Crystal record: Rb2Li4Br5Cl (C2)

This crystal was built from RbLi2Cl3 (Immm; itself a constructed crystal) by replacing 83.3% of the Cl by Br in an ordered pattern.

Structure relaxed by HSE06 in our DFT code. Also run on that structure: the hybrid HISS+SOC (our DFT code). Relaxed separately: r2SCAN (our DFT code).

Computing times, on virtual CPUs of a shared AMD EPYC server
Method | k-points | One run
HSE06 (our DFT code) | 4×4×4 | 2.2 min on 2 CPUs
r2SCAN (our DFT code) | 4×4×4 | 78 s on 1 CPU
MS1 (VASP) | 4×4×4 | not given
HISS+SOC (our DFT code) | 3×2×3 | 4 min on 2 CPUs
One run is the wall time to compute the 12-atom cell from scratch, at fixed geometry with those k-points, plus any analysis of its bands, orbitals and charges, which differs between methods.

The formation energy's elemental references include the Br2 molecule. HISS is a doubly range-separated hybrid on PBE, with exact exchange only at middle range.

data_Rb2Li4Br5Cl
_symmetry_space_group_name_H-M 'C2'
_symmetry_Int_Tables_number 5
_cell_length_a 7.092
_cell_length_b 13.337
_cell_length_c 7.092
_cell_angle_alpha 90
_cell_angle_beta 103.69
_cell_angle_gamma 90
loop_
_atom_site_label
_atom_site_fract_x
_atom_site_fract_y
_atom_site_fract_z
Li1 0.2565 0.059 0.7423
Li2 0.2416 0.4447 0.7397
Br1 0.2494 0.2501 0.7438
Br2 0 0.9593 0.5
Br3 0 0.4588 0
Cl1 0 0.5381 0.5
Br4 0 0.0417 0
Rb1 0.2533 0.2471 0.2472

Band gap (eV): HSE06 gives 5.41, r2SCAN gives 4.99, HISS+SOC gives 5.86
Formation energy (eV/atom): HSE06 gives −1.817, r2SCAN gives −1.947
Volume per atom (Å³): HSE06 gives 27.16, r2SCAN gives 26.86
Harmonic-mean electron mass (m_e): r2SCAN gives 0.380
Harmonic-mean hole mass (m_e): r2SCAN gives 1.08

In HSE06 the gap is direct in this ordered cell. The machine-learned potential PET-OMAD-S+D3(BJ) disagrees on the volume per atom, giving 24.45 Å³.

At 0 K, PBEsol in our DFT code finds no imaginary vibration at the zone centre.